Relaxed structures: Rb2Mg3GeP4

In Rb2Mg3GeP4, a fraction x of the Rb atoms was replaced by K. Every composition used one cell of 10 atoms with 2 of these sites, and the atoms and the lattice relaxed.

Rb2Mg3GeP4 (C222), relaxed in PBEsol+D3(BJ) (GPAW):
{"group": "C222", "cell": {"a": 5.877, "b": 13.558, "c": 5.871}, "sites": [["Ge", "2d", 0, 0, 0.5], ["Mg", "2a", 0, 0, 0], ["Mg", "2b", 0, 0.5, 0], ["Mg", "2c", 0, 0.5, 0.5], ["P", "8l", 0.2329, 0.1049, 0.7329], ["Rb", "4k", 0.25, 0.25, 0.2519]]}

KRbMg3GeP4 (P2), relaxed in PBEsol (our DFT code):
{"group": "P2", "cell": {"a": 5.942, "b": 5.951, "c": 7.507, "beta": 112.11}, "sites": [["Ge", "1a", 0, 0.4981, 0], ["K", "1b", 0, 0.2721, 0.5], ["Mg", "1a", 0, 0.9979, 0], ["Mg", "1c", 0.5, 0.4978, 0], ["Mg", "1c", 0.5, 0.9979, 0], ["P", "2e", 0.1342, 0.7291, 0.7964], ["P", "2e", 0.3279, 0.2663, 0.2038], ["Rb", "1d", 0.5, 0.7454, 0.5]]}

KRbMg3GeP4 (P2), relaxed in PBEsol+D3(BJ) (GPAW):
{"group": "P2", "cell": {"a": 5.858, "b": 5.855, "c": 7.255, "beta": 112.88}, "sites": [["Ge", "1a", 0, 0.4991, 0], ["K", "1b", 0, 0.2611, 0.5], ["Mg", "1a", 0, 0.9986, 0], ["Mg", "1c", 0.5, 0.4986, 0], ["Mg", "1c", 0.5, 0.9986, 0], ["P", "2e", 0.1297, 0.7314, 0.7859], ["P", "2e", 0.3355, 0.2655, 0.214], ["Rb", "1d", 0.5, 0.7502, 0.5]]}

K2Mg3GeP4 (C222), relaxed in PBEsol+D3(BJ) (GPAW):
{"group": "C222", "cell": {"a": 5.835, "b": 13.168, "c": 5.834}, "sites": [["Ge", "2d", 0, 0, 0.5], ["K", "4k", 0.25, 0.25, 0.2578], ["Mg", "2a", 0, 0, 0], ["Mg", "2b", 0, 0.5, 0], ["Mg", "2c", 0, 0.5, 0.5], ["P", "8l", 0.2327, 0.1094, 0.7331]]}
